Relaxed structures from a DFT study of La in place of Zr paired with a vacancy of O at the 180° domain wall on (010) in polar orthorhombic (Pca21) ZrO2

They can include metastable forms and reference structures, such as a clean host or a free molecule. Learned potentials proposed many of the starting structures, and made any amorphous part.

The defect with the wall at one place (LaO111Zr55, charge +1), relaxed in r2SCAN+rVV10:
167
Lattice="5.0826 5.2714 0 -5.0826 5.2714 0 0.0007 0.0002 35.3542" pbc="T T T"
O -1.288 1.399 0.249
O -3.829 6.554 0.246
O 1.254 6.555 0.248
O -1.288 6.671 0.248
Zr 0.012 2.834 1.186
Zr -2.53 5.116 1.185
Zr 2.553 5.116 1.185
Zr 0.011 8.106 1.186
O -3.171 3.323 2.141
O 1.912 3.322 2.14
O -0.63 4.625 2.14
O 4.452 4.624 2.14
O -0.623 1.986 2.923
O -3.165 5.959 2.923
O 1.917 5.958 2.923
O -0.623 7.257 2.924
Zr 0.024 0.19 3.88
Zr 0.024 5.461 3.88
Zr -2.518 7.752 3.879
Zr 2.565 7.752 3.879
O -1.249 3.897 4.836
O -3.791 4.042 4.836
O 1.291 4.041 4.836
O -1.249 9.168 4.836
O 1.295 1.407 5.261
O -1.247 6.531 5.26
O 3.836 6.531 5.26
O 1.295 6.678 5.261
Zr 0.02 2.82 6.206
Zr -2.521 5.114 6.205
Zr 2.561 5.114 6.205
Zr 0.02 8.092 6.206
O -3.173 3.32 7.174
O 1.91 3.319 7.173
O -0.633 4.612 7.174
O -0.633 9.883 7.174
O -0.636 1.982 7.956
O -3.179 5.947 7.956
O 1.904 5.947 7.956
O -0.636 7.253 7.956
Zr 0.001 0.187 8.9
Zr 0.001 5.459 8.9
Zr -2.54 7.738 8.898
Zr 2.542 7.738 8.899
O 1.241 3.904 9.847
O -1.3 4.018 9.849
O 3.783 4.018 9.849
O 1.241 9.176 9.85
O 1.269 1.386 10.298
O -1.273 6.534 10.298
O 3.81 6.535 10.298
O 1.269 6.658 10.299
Zr -0.036 2.817 11.208
Zr -2.579 5.102 11.207
Zr 2.503 5.1 11.207
Zr -0.039 8.087 11.21
O -1.926 3.32 12.201
O 3.146 3.312 12.195
O 0.611 4.6 12.198
O 0.613 9.868 12.202
O 0.578 1.969 12.967
O -1.964 5.941 12.971
O 3.123 5.945 12.966
O 0.575 7.236 12.968
Zr -0.084 0.172 13.901
Zr -0.093 5.434 13.902
Zr -2.627 7.741 13.904
Zr 2.457 7.738 13.895
O 1.188 3.863 14.907
O -1.358 4.036 14.931
O 3.737 4.039 14.893
O 1.199 9.135 14.908
O -3.909 6.487 15.3
O 1.171 6.49 15.288
O -1.372 6.678 15.31
O 3.709 6.694 15.306
Zr -2.629 5.106 16.242
Zr 2.457 5.119 16.231
Zr -0.068 8.054 16.234
Zr -0.078 2.792 16.262
O 3.214 3.366 17.264
O 0.661 4.55 17.293
O 0.666 9.794 17.292
O -1.841 3.401 17.399
O 0.606 1.915 17.949
O 3.134 5.99 17.947
O -1.95 5.968 17.982
O 0.605 7.175 17.958
Zr -0.188 5.378 18.926
Zr 4.907 5.369 18.909
Zr -2.641 7.777 18.885
Zr 2.379 7.751 18.973
O 1.171 3.838 19.953
O 3.644 4.063 19.977
O 1.095 9.068 20.059
O -3.968 6.409 20.223
O -1.369 4.084 20.287
O 1.093 6.393 20.269
O 3.635 6.672 20.326
O -1.379 6.823 20.282
Zr 2.318 5.049 21.233
Zr -0.023 2.626 21.338
Zr -2.635 5.375 21.395
Zr 0.015 7.923 21.439
O 0.781 4.262 22.437
O 3.627 3.771 22.549
O 1.371 1.655 22.62
O -3.554 4.043 22.629
O -1.23 2.041 22.848
O -1.347 6.216 22.811
O 1.192 6.784 22.825
La -0.057 0.15 23.936
Zr 0.059 5.394 24.091
Zr -2.49 7.79 24.125
Zr 2.407 7.84 24.186
O 1.199 3.838 25.045
O -1.373 4.13 24.991
O 3.669 4.025 25.209
O 1.196 9.082 25.279
O 1.229 6.507 25.404
O -3.755 6.627 25.448
O -1.253 6.692 25.379
O -1.388 1.453 25.514
Zr -0.049 2.804 26.471
Zr -2.597 5.148 26.49
Zr 2.484 5.151 26.528
Zr -0.104 8.088 26.559
O 0.634 4.616 27.421
O -1.86 3.393 27.461
O 3.2 3.39 27.539
O -4.421 4.631 27.502
O -1.83 6.048 28.132
O 0.669 1.972 28.163
O 3.211 6.014 28.195
O 0.714 7.218 28.168
Zr -0.042 0.196 29.206
Zr -0.03 5.462 29.183
Zr -2.587 7.771 29.218
Zr 2.522 7.789 29.187
O 1.215 3.901 30.136
O -1.32 4.084 30.142
O 1.223 9.162 30.149
O 3.763 4.077 30.163
O 1.231 6.539 30.542
O -1.307 6.694 30.539
O -1.312 1.444 30.555
O -3.853 6.537 30.551
Zr -0.047 2.84 31.54
Zr -2.587 5.127 31.537
Zr 2.493 5.139 31.535
Zr -0.044 8.104 31.534
O -1.928 3.336 32.482
O 3.145 3.33 32.478
O 0.61 4.633 32.479
O 0.613 9.898 32.483
O 0.626 1.99 33.254
O -1.911 5.972 33.254
O 3.171 5.971 33.255
O 0.63 7.261 33.255
Zr -0.019 0.2 34.23
Zr -0.02 5.474 34.23
Zr -2.561 7.758 34.227
Zr 2.522 7.756 34.23
O -1.26 3.918 35.152
O -3.801 4.036 35.154
O 1.281 4.037 35.152
O -1.259 9.19 35.151

The defect with the wall at one place (LaO111Zr55, charge +1), relaxed in r2SCAN+rVV10:
167
Lattice="5.0826 5.2714 0 -5.0826 5.2714 0 0.0007 0.0002 35.3542" pbc="T T T"
O -1.243 1.381 0.21
O -3.784 6.531 0.211
O 1.298 6.531 0.21
O -1.242 6.652 0.211
Zr 0.058 2.813 1.125
Zr -2.484 5.099 1.127
Zr 2.599 5.099 1.125
Zr 0.058 8.086 1.125
O -3.136 3.314 2.107
O 1.949 3.314 2.108
O -0.594 4.6 2.11
O -0.594 9.874 2.103
O -0.575 1.973 2.881
O -3.112 5.939 2.885
O 1.961 5.947 2.88
O -0.575 7.248 2.886
Zr 0.074 0.172 3.818
Zr 0.076 5.453 3.817
Zr -2.466 7.744 3.821
Zr 2.617 7.736 3.817
O -1.206 3.88 4.819
O -3.749 4.029 4.815
O 1.335 4.051 4.805
O -1.21 9.151 4.809
O 1.347 1.408 5.21
O -1.189 6.504 5.228
O 3.889 6.502 5.202
O 1.352 6.686 5.226
Zr 0.062 2.8 6.143
Zr -2.48 5.101 6.143
Zr 2.597 5.124 6.162
Zr 0.058 8.073 6.165
O -3.209 3.363 7.215
O 1.899 3.351 7.151
O -0.669 4.559 7.227
O -0.666 9.841 7.162
O -0.655 1.96 7.844
O -3.159 5.985 7.858
O 1.894 5.982 7.927
O -0.6 7.221 7.916
Zr 0.106 0.164 8.805
Zr -2.486 7.743 8.818
Zr 0.069 5.429 8.868
Zr 2.627 7.752 8.877
O 1.374 3.997 9.829
O -3.727 4.068 9.93
O -1.184 9.144 9.875
O -1.18 3.845 10.036
O 3.892 6.428 10.099
O 1.269 1.489 10.155
O -1.251 6.442 10.229
O 1.356 6.699 10.361
Zr 2.656 5.089 11.093
Zr 0.066 2.782 11.309
Zr -2.533 5.16 11.27
Zr -0.017 8.021 11.261
O 1.127 4.309 12.328
O -1.309 1.608 12.546
O 3.698 3.96 12.455
O 1.377 8.898 12.485
O -3.372 6.669 12.591
O -1.324 4.27 12.673
O -0.566 6.839 12.835
La -4.953 5.347 13.865
Zr -2.305 2.751 13.986
Zr 0.15 5.221 13.971
Zr -2.186 7.722 14.038
O 1.398 6.73 14.909
O 1.639 4.089 14.955
O -0.912 3.797 15.076
O -3.451 4.086 15.151
O -0.979 8.941 15.171
O -1.079 6.397 15.299
O -1.184 1.337 15.408
O -3.54 6.752 15.355
Zr 2.835 5.077 16.406
Zr 0.345 7.952 16.414
Zr 0.257 2.725 16.453
Zr -2.304 5.166 16.479
O 2.004 3.377 17.434
O -0.526 4.524 17.413
O -0.5 9.806 17.409
O -3.058 3.366 17.452
O 1.877 6.078 17.898
O -0.626 7.145 18.007
O -0.563 1.885 18.095
O -3.144 6.019 18.079
Zr -2.347 2.474 19.116
Zr -4.907 5.409 19.125
Zr 0.177 5.427 19.085
Zr -2.368 7.749 19.115
O -1.075 3.85 20.068
O -3.611 4.049 20.08
O 1.469 4.063 20.058
O -1.072 9.11 20.07
O -1.083 6.491 20.441
O 1.458 6.669 20.413
O -1.094 1.21 20.466
O -3.63 6.677 20.47
Zr 0.18 2.797 21.456
Zr -2.354 5.104 21.457
Zr 2.722 5.094 21.461
Zr 0.191 8.061 21.455
O -3.026 3.298 22.397
O 2.048 3.302 22.4
O -0.487 4.592 22.401
O -0.49 9.854 22.402
O -0.52 1.952 23.164
O -3.059 5.936 23.172
O 2.012 5.947 23.157
O -0.526 7.223 23.16
Zr 0.126 0.169 24.147
Zr 0.123 5.443 24.15
Zr -2.418 7.724 24.149
Zr 2.667 7.726 24.15
O -3.724 3.887 25.067
O 1.359 3.889 25.066
O -1.183 4.009 25.067
O -1.183 9.279 25.067
O -1.156 1.253 25.515
O -1.156 6.527 25.517
O -3.698 6.644 25.517
O 1.386 6.643 25.514
Zr 0.08 2.81 26.455
Zr -2.461 5.089 26.456
Zr 2.622 5.088 26.456
Zr 0.081 8.082 26.455
O -1.826 3.298 27.409
O -4.368 4.603 27.409
O 0.715 4.602 27.408
O -1.826 8.569 27.409
O 0.701 1.962 28.19
O -1.84 5.94 28.19
O 3.243 5.94 28.19
O 0.702 7.232 28.19
Zr 0.045 0.169 29.149
Zr 0.045 5.44 29.149
Zr 2.587 7.734 29.15
Zr -2.496 7.734 29.15
O 1.311 3.878 30.103
O -1.23 4.026 30.103
O 3.852 4.026 30.103
O 1.311 9.15 30.103
O -1.232 1.389 30.528
O -3.774 6.515 30.528
O 1.309 6.515 30.528
O -1.232 6.66 30.528
Zr 0.035 2.808 31.475
Zr -2.506 5.098 31.475
Zr 2.577 5.098 31.476
Zr 0.035 8.079 31.475
O -1.863 3.305 32.44
O -4.405 4.603 32.44
O 0.677 4.603 32.44
O -1.864 8.576 32.44
O 0.676 1.97 33.224
O -1.866 5.938 33.224
O 3.217 5.938 33.223
O 0.676 7.242 33.223
Zr 0.032 0.178 34.168
Zr 0.032 5.449 34.168
Zr -2.509 7.731 34.169
Zr 2.573 7.732 34.169
O -1.214 3.9 35.117
O -3.756 4.012 35.115
O 1.327 4.012 35.115
O -1.215 9.171 35.114

The defect with the wall at one place (LaO111Zr55, charge +1), relaxed in r2SCAN+rVV10:
167
Lattice="5.0826 5.2714 0 -5.0826 5.2714 0 0.0007 0.0002 35.3542" pbc="T T T"
O -1.298 1.38 0.236
O -3.837 6.53 0.232
O 1.246 6.53 0.232
O -1.298 6.651 0.235
Zr 0.008 2.81 1.16
Zr -2.533 5.09 1.155
Zr 2.55 5.091 1.156
Zr 0.008 8.082 1.16
O -3.169 3.296 2.128
O 1.914 3.296 2.127
O -0.632 4.594 2.128
O -0.631 9.866 2.128
O -0.607 1.954 2.91
O -3.152 5.928 2.908
O 1.93 5.928 2.909
O -0.608 7.225 2.909
Zr 0.047 0.155 3.855
Zr 0.045 5.427 3.855
Zr -2.496 7.719 3.85
Zr 2.586 7.72 3.851
O -1.225 3.86 4.825
O -3.768 4.006 4.826
O 1.314 4.004 4.825
O -1.225 9.13 4.824
O -1.217 6.492 5.248
O 3.866 6.493 5.248
O -3.756 6.642 5.249
O 1.326 6.642 5.247
Zr 0.051 2.781 6.182
Zr -2.49 5.075 6.182
Zr 2.594 5.072 6.176
Zr 0.052 8.05 6.184
O -3.134 3.278 7.163
O 1.946 3.277 7.164
O -0.598 4.566 7.167
O -0.596 9.839 7.164
O -0.588 1.935 7.949
O -3.133 5.902 7.948
O 1.954 5.9 7.94
O -0.584 7.208 7.947
Zr 0.05 0.142 8.879
Zr 0.062 5.404 8.881
Zr -2.486 7.694 8.877
Zr 2.597 7.686 8.871
O 1.308 3.857 9.847
O -1.236 3.954 9.846
O 1.299 9.127 9.835
O -1.241 9.246 9.841
O -1.211 6.477 10.28
O 3.87 6.484 10.303
O -3.752 6.605 10.296
O 1.334 6.606 10.28
Zr 0.028 2.755 11.207
Zr -2.519 5.036 11.169
Zr 2.57 5.054 11.208
Zr 0.027 8.032 11.181
O -1.86 3.267 12.216
O 0.687 4.541 12.182
O -1.86 8.536 12.182
O 0.692 9.807 12.205
O -1.88 5.889 12.925
O 0.674 7.184 12.921
O 0.62 1.906 12.983
O 3.197 5.881 13.021
Zr -0.044 5.401 13.847
Zr 0.001 0.069 13.913
Zr -2.536 7.647 13.866
Zr 2.532 7.68 13.912
O 1.281 3.812 14.857
O -1.275 3.981 14.941
O 1.25 9.032 14.948
O -1.279 9.196 14.904
O -3.787 6.354 15.25
O 1.232 6.412 15.208
O -1.261 6.666 15.254
O 3.787 6.555 15.486
Zr 2.442 4.987 16.105
Zr 0.056 2.745 16.266
Zr -2.465 5.072 16.304
Zr 0.049 7.969 16.315
O 0.867 4.44 17.307
O -3.907 4.186 17.447
O -1.518 3.241 17.48
O 3.548 3.717 17.478
O 1.037 1.838 17.755
O -1.576 6.166 17.817
O 1.119 6.912 17.801
La 4.929 5.42 18.881
Zr -0.028 5.429 18.999
Zr -2.602 7.828 19.063
Zr 2.327 8.027 19.063
O 1.07 3.872 19.969
O -1.452 4.248 20.045
O -1.483 1.598 20.24
O 3.544 4.095 20.162
O 1.095 9.14 20.169
O 1.125 6.544 20.346
O -1.347 6.775 20.317
O 1.217 1.375 20.434
Zr -0.156 2.841 21.404
Zr -2.68 5.226 21.455
Zr 2.354 5.205 21.45
Zr -0.19 8.109 21.501
O -1.941 3.423 22.413
O 0.582 4.615 22.385
O 0.601 9.903 22.443
O 3.133 3.426 22.486
O 3.195 6.077 23.05
O 0.615 1.992 23.097
O -1.871 6.085 23.077
O 0.659 7.224 23.092
Zr -0.105 0.223 24.13
Zr -0.096 5.483 24.137
Zr 2.453 7.818 24.12
Zr 2.427 2.535 24.152
O 1.149 3.913 25.094
O -1.385 4.112 25.093
O 3.697 4.115 25.108
O 1.157 9.175 25.094
O 1.167 1.272 25.485
O -1.378 1.472 25.468
O 1.173 6.545 25.474
O -1.368 6.728 25.477
Zr -0.103 2.844 26.488
Zr -2.642 5.152 26.482
Zr 2.44 5.16 26.482
Zr -0.096 8.117 26.481
O -1.945 3.367 27.449
O 3.135 3.366 27.449
O 0.597 4.62 27.451
O 0.601 9.889 27.454
O 0.614 1.977 28.173
O -1.925 6.002 28.174
O 3.164 6.006 28.171
O 0.618 7.246 28.17
Zr -0.07 0.198 29.177
Zr -0.072 5.47 29.176
Zr -2.611 7.773 29.171
Zr 2.471 7.773 29.174
O 1.195 3.898 30.128
O -1.345 4.063 30.129
O 3.738 4.064 30.129
O 1.195 9.168 30.129
O 1.2 1.263 30.538
O -1.343 1.424 30.538
O 1.201 6.535 30.536
O -1.342 6.696 30.538
Zr -0.068 2.826 31.51
Zr -2.61 5.123 31.506
Zr 2.472 5.123 31.506
Zr -0.068 8.097 31.511
O -1.951 3.325 32.465
O 3.131 3.325 32.465
O 0.594 4.616 32.466
O 0.594 9.887 32.466
O 0.607 1.979 33.242
O -1.931 5.953 33.241
O 3.152 5.953 33.241
O 0.607 7.25 33.241
Zr -0.032 0.185 34.205
Zr -0.032 5.456 34.205
Zr -2.573 7.737 34.201
Zr 2.51 7.737 34.2
O -1.269 3.898 35.136
O -3.812 4.015 35.14
O 1.27 4.015 35.14
O -1.269 9.17 35.136

The defect with the wall at one place (LaO111Zr55, charge +1), relaxed in r2SCAN+rVV10:
167
Lattice="5.0826 5.2714 0 -5.0826 5.2714 0 0.0007 0.0002 35.3542" pbc="T T T"
O -1.303 1.376 0.237
O -3.842 6.527 0.233
O 1.241 6.527 0.233
O -1.303 6.647 0.237
Zr 0.003 2.806 1.159
Zr -2.538 5.087 1.154
Zr 2.545 5.087 1.154
Zr 0.003 8.077 1.159
O 1.906 3.293 2.129
O -0.639 4.588 2.13
O 1.906 8.565 2.129
O -0.639 9.86 2.13
O -0.613 1.949 2.908
O -3.158 5.924 2.906
O 1.925 5.924 2.907
O -0.612 7.22 2.908
Zr -2.499 7.715 3.848
Zr 2.583 7.715 3.848
Zr 0.044 0.149 3.853
Zr 0.043 5.421 3.853
O -1.228 3.849 4.829
O -3.771 4.004 4.831
O 1.311 4.004 4.831
O -1.228 9.121 4.83
O 1.324 1.372 5.243
O -1.22 6.479 5.243
O 3.863 6.48 5.243
O 1.324 6.642 5.245
Zr 0.044 2.771 6.183
Zr -2.495 5.071 6.18
Zr 2.588 5.071 6.179
Zr 0.045 8.041 6.186
O -3.169 3.287 7.189
O 1.908 3.291 7.188
O -0.634 4.542 7.189
O -0.632 9.814 7.188
O -0.612 1.907 7.926
O -3.158 5.916 7.921
O 1.933 5.91 7.928
O -0.609 7.181 7.924
Zr 0.067 0.127 8.876
Zr 0.075 5.387 8.878
Zr -2.475 7.694 8.871
Zr 2.613 7.692 8.874
O -1.196 3.813 9.873
O -3.742 3.983 9.864
O 1.334 3.978 9.878
O -1.203 9.1 9.865
O -1.186 6.452 10.269
O 3.903 6.458 10.298
O -3.725 6.619 10.276
O 1.359 6.617 10.285
Zr 0.082 2.739 11.229
Zr -2.461 5.047 11.192
Zr 2.624 5.043 11.22
Zr 0.076 8.029 11.192
O -3.115 3.242 12.207
O 1.966 3.248 12.2
O -0.589 4.517 12.213
O -0.568 9.804 12.222
O -0.583 7.156 12.929
O -3.118 5.856 12.956
O 1.997 5.873 12.995
O -0.552 1.907 13.05
Zr -4.987 5.363 13.947
Zr 0.063 5.416 13.884
Zr -2.45 7.622 13.884
Zr 2.637 7.698 13.896
O 1.337 3.837 14.836
O -1.207 3.954 14.91
O 1.329 9.124 14.882
O -1.222 9.16 14.889
O -1.148 6.499 15.297
O -3.688 6.563 15.306
O 1.364 6.625 15.273
O 3.923 6.395 15.503
Zr 2.482 4.975 16.095
Zr 0.085 2.76 16.259
Zr -2.395 5.044 16.292
Zr 0.111 8.039 16.263
O 0.772 4.567 17.225
O -3.983 4.277 17.336
O -1.627 3.19 17.397
O 3.472 3.736 17.472
O 0.928 1.979 17.864
O -1.733 6.111 17.916
O 0.925 7.047 17.908
La -0.135 0.153 18.879
Zr -0.046 5.464 19.015
Zr -2.595 7.818 19.091
Zr 2.339 8.01 19.094
O 1.088 3.913 19.961
O -1.438 4.219 20.038
O -1.475 1.582 20.244
O 3.572 4.078 20.168
O 1.118 9.157 20.164
O 1.142 6.558 20.381
O -1.334 6.753 20.364
O 1.225 1.389 20.468
Zr -0.139 2.851 21.405
Zr 2.369 5.194 21.45
Zr -2.663 5.221 21.461
Zr -0.168 8.116 21.506
O -1.941 3.411 22.408
O 0.584 4.619 22.386
O 0.605 9.909 22.442
O 3.134 3.414 22.487
O 0.603 2.002 23.112
O -1.886 6.067 23.103
O 3.188 6.068 23.062
O 0.646 7.231 23.114
Zr -0.101 0.225 24.135
Zr -0.092 5.481 24.145
Zr 2.457 7.814 24.125
Zr 2.431 2.532 24.159
O 1.154 3.914 25.098
O -1.38 4.105 25.096
O 3.702 4.111 25.11
O 1.163 9.176 25.096
O 1.169 1.272 25.492
O -1.375 1.468 25.475
O 1.177 6.545 25.483
O -1.365 6.724 25.488
Zr -0.1 2.842 26.491
Zr -2.639 5.15 26.484
Zr 2.445 5.157 26.486
Zr -0.092 8.116 26.483
O -1.945 3.364 27.452
O 3.135 3.363 27.452
O 0.597 4.618 27.454
O 0.601 9.889 27.456
O 0.611 1.976 28.179
O -1.928 5.998 28.18
O 3.163 6.003 28.176
O 0.615 7.246 28.176
Zr -0.071 0.196 29.18
Zr -0.073 5.468 29.178
Zr -2.612 7.771 29.173
Zr 2.47 7.77 29.176
O 1.194 3.896 30.13
O -1.346 4.06 30.131
O 3.737 4.061 30.131
O 1.194 9.166 30.132
O 1.199 1.262 30.541
O -1.344 1.421 30.542
O 1.199 6.533 30.54
O -1.344 6.693 30.542
Zr -0.069 2.824 31.511
Zr -2.612 5.12 31.507
Zr 2.47 5.12 31.507
Zr -0.07 8.095 31.512
O -1.955 3.321 32.466
O 3.127 3.321 32.466
O 0.59 4.614 32.467
O 0.59 9.885 32.468
O 0.602 1.976 33.244
O -1.936 5.949 33.243
O 3.147 5.949 33.243
O 0.602 7.248 33.244
Zr -0.037 0.182 34.206
Zr -0.037 5.453 34.206
Zr -2.578 7.734 34.201
Zr 2.505 7.734 34.2
O -1.274 3.894 35.137
O -3.817 4.011 35.141
O 1.265 4.011 35.141
O -1.274 9.166 35.137

The defect with the wall at one place (LaO111Zr55, charge +1), relaxed in r2SCAN+rVV10:
167
Lattice="5.0826 5.2714 0 -5.0826 5.2714 0 0.0007 0.0002 35.3542" pbc="T T T"
O -1.19 1.385 0.234
O -3.732 6.536 0.235
O 1.351 6.536 0.235
O -1.19 6.657 0.234
Zr 0.115 2.822 1.155
Zr -2.427 5.103 1.156
Zr 2.656 5.103 1.157
Zr 0.115 8.093 1.155
O -3.067 3.316 2.128
O 2.015 3.316 2.128
O -0.525 4.612 2.127
O -0.525 9.883 2.127
O -0.505 1.979 2.905
O -3.044 5.952 2.906
O 2.038 5.953 2.906
O -0.505 7.25 2.905
Zr 0.152 0.184 3.848
Zr -2.389 2.478 3.849
Zr 0.152 5.456 3.848
Zr -2.389 7.75 3.849
O -1.12 3.891 4.827
O -3.661 4.046 4.827
O 1.421 4.046 4.826
O -1.121 9.163 4.827
O -1.11 1.252 5.24
O -1.109 6.524 5.241
O -3.652 6.687 5.24
O 1.431 6.686 5.241
Zr 0.154 2.821 6.178
Zr -2.388 5.121 6.18
Zr 2.694 5.122 6.178
Zr 0.154 8.092 6.178
O -3.067 3.346 7.185
O 2.015 3.347 7.184
O -0.524 4.599 7.186
O -0.526 9.87 7.183
O -0.508 1.97 7.918
O -3.045 5.976 7.918
O 2.036 5.977 7.921
O -0.503 7.245 7.921
Zr 0.175 0.19 8.867
Zr -2.366 2.487 8.872
Zr 0.179 5.462 8.871
Zr -2.362 7.765 8.87
O -1.093 3.893 9.868
O -3.636 4.055 9.865
O 1.447 4.064 9.868
O -1.098 9.17 9.868
O -1.075 1.258 10.274
O -1.077 6.528 10.276
O -3.62 6.7 10.263
O 1.466 6.698 10.286
Zr 0.186 2.825 11.2
Zr -2.361 5.124 11.19
Zr 2.731 5.131 11.214
Zr 0.182 8.105 11.212
O -3.029 3.35 12.231
O 2.051 3.353 12.205
O -0.498 4.609 12.227
O -0.481 9.891 12.209
O -3.035 5.983 12.924
O -0.478 2.012 12.97
O 2.087 5.973 12.999
O -0.459 7.256 12.968
Zr 0.202 0.227 13.902
Zr -2.344 2.506 13.921
Zr 0.208 5.458 13.892
Zr -2.369 7.724 13.882
O 1.448 3.922 14.884
O -3.659 4.002 14.93
O -1.097 9.275 14.873
O -1.115 4.01 14.965
O -1.026 1.297 15.327
O -1.073 6.514 15.264
O -3.571 6.642 15.304
O 1.459 6.727 15.336
Zr 0.073 8.124 16.122
Zr 0.253 2.85 16.28
Zr -2.281 5.075 16.312
Zr 2.693 5.172 16.251
O 0.991 4.674 17.281
O -1.434 8.903 17.407
O 1.326 9.018 17.501
O -1.251 3.639 17.568
O 1.094 1.869 17.821
O -1.425 6.261 17.835
O 3.116 6.336 17.827
La -0.027 0.034 18.876
Zr -0.055 5.185 19.001
Zr -2.467 2.617 19.056
Zr -2.456 7.72 19.105
O 1.188 3.744 19.988
O 1.287 6.402 19.986
O 3.674 3.978 20.144
O -1.333 4.062 20.119
O 1.269 8.971 20.213
O -1.32 1.469 20.437
O -3.714 6.528 20.447
O -1.208 6.608 20.383
Zr 2.474 5.158 21.406
Zr 0.015 2.729 21.456
Zr -2.58 5.101 21.505
Zr -0.084 8.034 21.483
O 0.705 4.58 22.357
O -1.767 3.364 22.488
O 3.242 3.37 22.469
O -4.379 4.558 22.461
O 0.824 7.126 23.018
O 0.754 1.914 23.138
O -1.766 6.018 23.107
O 3.295 5.976 23.082
Zr 0.021 5.407 24.126
Zr 2.577 7.734 24.131
Zr 0.007 0.151 24.153
Zr -2.522 7.746 24.163
O 1.269 3.855 25.092
O 3.814 4.05 25.121
O -1.26 4.053 25.116
O 1.276 9.107 25.095
O -1.257 1.408 25.489
O -3.794 6.489 25.506
O 1.28 6.481 25.462
O -1.241 6.673 25.483
Zr 0.018 2.795 26.491
Zr -2.52 5.099 26.489
Zr 2.552 5.108 26.492
Zr 0.022 8.062 26.486
O -1.827 3.319 27.46
O -4.367 4.571 27.458
O 0.713 4.574 27.456
O -1.833 8.59 27.455
O 0.725 1.939 28.186
O -1.81 5.962 28.179
O 3.273 5.96 28.18
O 0.738 7.201 28.173
Zr 0.045 0.163 29.178
Zr 0.043 5.435 29.18
Zr -2.5 7.738 29.178
Zr 2.586 7.737 29.182
O 1.309 3.87 30.133
O -1.232 4.035 30.134
O 3.85 4.034 30.132
O 1.31 9.139 30.133
O -1.229 1.395 30.544
O -3.77 6.508 30.544
O 1.311 6.509 30.543
O -1.228 6.668 30.541
Zr 0.044 2.806 31.51
Zr -2.498 5.102 31.512
Zr 2.585 5.102 31.511
Zr 0.043 8.078 31.51
O -1.84 3.309 32.467
O -4.383 4.602 32.467
O 0.7 4.602 32.467
O -1.84 8.58 32.467
O 0.716 1.971 33.244
O -1.826 5.944 33.244
O 3.256 5.943 33.245
O 0.716 7.242 33.244
Zr 0.075 0.183 34.203
Zr 0.076 5.454 34.202
Zr -2.466 7.735 34.204
Zr 2.617 7.735 34.204
O -1.163 3.902 35.138
O -3.704 4.019 35.137
O 1.379 4.019 35.137
O -1.163 9.173 35.138
